Relaxed surfaces of CsMo3Te3 (P63/m)

Miller indices refer to the conventional cell with roughly a = 10.2 Å, c = 4.6 Å. A slab's termination, or an adsorbate's site, needn't be the most stable one. Unless it was free, the lattice is the bulk crystal's, which may come from another functional.

A (10-10) slab (4 Cs, 12 Mo and 12 Te atoms), relaxed in r2SCAN+rVV10:
28
Lattice="4.5887 0 0 0 10.1461 0 0 0 31.1908" pbc="T T F"
Te 1.147 8.924 8.178
Cs 1.147 5.076 8.384
Te 3.442 1.974 8.59
Mo 3.442 9.561 9.776
Mo 1.147 0.932 9.978
Te 3.442 6.912 10.772
Mo 1.147 8.64 10.986
Mo 3.442 1.518 11.382
Te 1.147 3.237 11.628
Mo 3.442 9.225 12.397
Mo 1.147 0.588 12.594
Te 1.147 8.166 13.772
Cs 3.442 5.075 14.141
Te 3.442 1.25 14.199
Te 1.147 3.823 16.992
Cs 1.147 10.144 17.049
Te 3.442 7.053 17.419
Mo 3.442 4.485 18.596
Mo 1.147 5.994 18.794
Te 3.442 1.836 19.563
Mo 1.147 3.555 19.809
Mo 3.442 6.58 20.205
Te 1.147 8.307 20.418
Mo 3.442 4.141 21.212
Mo 1.147 5.658 21.415
Te 1.147 3.099 22.601
Cs 3.442 10.143 22.807
Te 3.442 6.295 23.012

A (10-10) slab with Mo6Te6 beyond the crystal's formula (6 Cs, 24 Mo and 24 Te atoms), relaxed in r2SCAN+rVV10:
54
Lattice="9.1773 0 0 0 10.1461 0 0 0 31.1908" pbc="T T F"
Te 1.147 8.913 8.223
Te 5.736 8.937 8.2
Cs 5.736 5.08 8.292
Te 3.434 1.965 8.635
Te 8.038 1.965 8.634
Mo 3.438 9.561 9.791
Mo 8.033 9.561 9.791
Mo 1.147 0.93 9.993
Mo 5.736 0.93 9.995
Te 3.43 6.923 10.763
Te 8.042 6.924 10.762
Mo 1.147 8.635 11.004
Mo 5.736 8.634 11.001
Mo 3.438 1.509 11.404
Mo 8.034 1.509 11.403
Te 1.147 3.227 11.6
Te 5.736 3.231 11.636
Mo 3.441 9.218 12.407
Mo 8.03 9.218 12.407
Mo 1.147 0.584 12.609
Mo 5.736 0.579 12.606
Te 1.147 8.163 13.79
Te 5.736 8.156 13.785
Cs 3.433 5.073 14.119
Cs 8.039 5.072 14.116
Te 3.443 1.24 14.219
Te 8.029 1.242 14.217
Te 1.149 3.831 16.974
Te 5.734 3.833 16.972
Cs 1.138 0.001 17.074
Cs 5.745 0 17.072
Te 3.441 7.063 17.406
Te 8.03 7.057 17.401
Mo 3.442 4.494 18.584
Mo 8.03 4.489 18.582
Mo 1.147 6.001 18.784
Mo 5.736 6.001 18.784
Te 3.442 1.842 19.554
Te 8.03 1.846 19.591
Mo 1.143 3.564 19.788
Mo 5.74 3.564 19.787
Mo 3.441 6.585 20.19
Mo 8.03 6.584 20.187
Te 1.135 8.296 20.428
Te 5.748 8.296 20.428
Mo 3.442 4.143 21.195
Mo 8.03 4.144 21.197
Mo 1.144 5.658 21.4
Mo 5.739 5.658 21.4
Te 1.139 3.108 22.557
Te 5.744 3.108 22.556
Cs 3.441 10.14 22.899
Te 3.442 6.282 22.991
Te 8.03 6.307 22.968

A (10-10) slab with Mo6Te6 beyond the crystal's formula (6 Cs, 24 Mo and 24 Te atoms), relaxed in r2SCAN+rVV10:
54
Lattice="9.1773 0 0 0 10.1461 0 0 0 36.8825" pbc="T T F"
Cs 8.033 0.059 8.591
Te 1.163 8.884 11.073
Te 5.721 8.884 11.073
Te 3.442 1.977 11.504
Te 8.03 2.061 11.547
Mo 3.442 9.568 12.655
Mo 8.031 9.579 12.657
Mo 1.152 0.931 12.85
Mo 5.731 0.931 12.85
Te 3.442 6.933 13.605
Te 8.031 6.94 13.596
Mo 1.147 8.63 13.865
Mo 5.737 8.631 13.865
Mo 3.442 1.509 14.266
Mo 8.031 1.514 14.276
Te 1.151 3.223 14.463
Te 5.732 3.223 14.463
Mo 3.442 9.214 15.265
Mo 8.031 9.217 15.263
Mo 1.15 0.583 15.467
Mo 5.734 0.583 15.467
Te 1.145 8.158 16.643
Te 5.738 8.158 16.643
Cs 3.442 5.073 16.948
Cs 8.03 5.073 16.943
Te 3.442 1.238 17.077
Te 8.031 1.238 17.08
Te 1.147 3.835 19.802
Te 5.736 3.836 19.806
Cs 1.147 0 19.94
Cs 5.735 0 19.934
Te 3.439 7.062 20.24
Te 8.032 7.061 20.239
Mo 3.443 4.49 21.415
Mo 8.028 4.49 21.415
Mo 1.147 6.002 21.62
Mo 5.735 6.006 21.617
Te 3.445 1.85 22.42
Te 8.026 1.85 22.42
Mo 1.147 3.559 22.606
Mo 5.735 3.564 22.617
Mo 3.441 6.589 23.018
Mo 8.03 6.589 23.018
Te 1.147 8.279 23.287
Te 5.735 8.286 23.277
Mo 3.446 4.142 24.032
Mo 8.025 4.142 24.032
Mo 1.147 5.64 24.226
Mo 5.735 5.651 24.228
Te 1.147 3.012 25.336
Te 5.736 3.096 25.378
Te 3.457 6.335 25.809
Te 8.014 6.335 25.809
Cs 1.144 5.014 28.291

A (10-10) slab with Cs2 beyond the crystal's formula (10 Cs, 24 Mo and 24 Te atoms), relaxed in r2SCAN+rVV10:
58
Lattice="9.1773 0 0 0 10.1461 0 0 0 36.8825" pbc="T T F"
Cs 8.036 0.024 8.519
Te 1.172 8.886 10.985
Te 5.729 8.886 10.985
Cs 1.173 5.07 11.319
Cs 5.698 5.071 11.319
Te 3.431 1.98 11.4
Te 8.021 2.063 11.443
Mo 3.462 9.567 12.615
Mo 8.05 9.571 12.623
Mo 1.128 0.931 12.819
Mo 5.713 0.931 12.819
Te 3.431 6.912 13.618
Te 8.019 6.912 13.606
Mo 1.124 8.641 13.829
Mo 5.717 8.641 13.829
Mo 3.462 1.508 14.224
Mo 8.051 1.508 14.241
Te 1.159 3.228 14.491
Te 5.745 3.228 14.491
Mo 3.461 9.224 15.237
Mo 8.05 9.223 15.24
Mo 1.127 0.574 15.439
Mo 5.715 0.574 15.439
Te 1.157 8.149 16.613
Te 5.745 8.15 16.613
Te 3.431 1.245 17.047
Cs 3.449 5.076 16.998
Cs 8.034 5.077 16.996
Te 8.021 1.241 17.053
Te 1.156 3.832 19.83
Te 5.746 3.828 19.836
Cs 1.143 10.142 19.886
Cs 5.728 10.144 19.884
Te 3.433 7.069 20.269
Te 8.02 7.07 20.269
Mo 3.462 4.499 21.444
Mo 8.05 4.499 21.444
Mo 1.127 5.997 21.642
Mo 5.716 5.995 21.646
Te 3.432 1.845 22.392
Te 8.019 1.845 22.391
Mo 1.127 3.565 22.642
Mo 5.715 3.565 22.658
Mo 3.461 6.578 23.053
Mo 8.053 6.578 23.054
Te 1.158 8.307 23.276
Te 5.746 8.307 23.264
Mo 3.464 4.142 24.064
Mo 8.05 4.142 24.064
Mo 1.127 5.649 24.26
Mo 5.716 5.653 24.268
Te 1.157 3.01 25.44
Te 5.746 3.093 25.483
Cs 3.479 0.002 25.564
Cs 8.005 0.003 25.563
Te 3.449 6.333 25.898
Te 8.005 6.333 25.897
Cs 1.141 5.049 28.363

A (10-10) slab with Mo6Te6 beyond the crystal's formula (2 Cs, 12 Mo and 12 Te atoms), relaxed in r2SCAN+rVV10:
26
Lattice="4.5887 0 0 0 10.1461 0 0 0 31.1908" pbc="T T F"
Te 1.147 8.924 8.233
Te 3.442 1.971 8.666
Mo 3.442 9.563 9.796
Mo 1.147 0.933 10.003
Te 3.442 6.934 10.742
Mo 1.147 8.63 11.013
Mo 3.442 1.501 11.421
Te 1.147 3.221 11.613
Mo 3.442 9.213 12.41
Mo 1.147 0.574 12.615
Te 1.147 8.15 13.794
Cs 3.442 5.07 14.092
Te 3.442 1.231 14.232
Te 1.147 3.842 16.958
Cs 1.147 0.003 17.098
Te 3.442 7.069 17.397
Mo 3.442 4.499 18.576
Mo 1.147 6.006 18.781
Te 3.442 1.852 19.578
Mo 1.147 3.572 19.769
Mo 3.442 6.589 20.178
Te 1.147 8.285 20.449
Mo 3.442 4.14 21.188
Mo 1.147 5.656 21.395
Te 1.147 3.102 22.525
Te 3.442 6.295 22.958
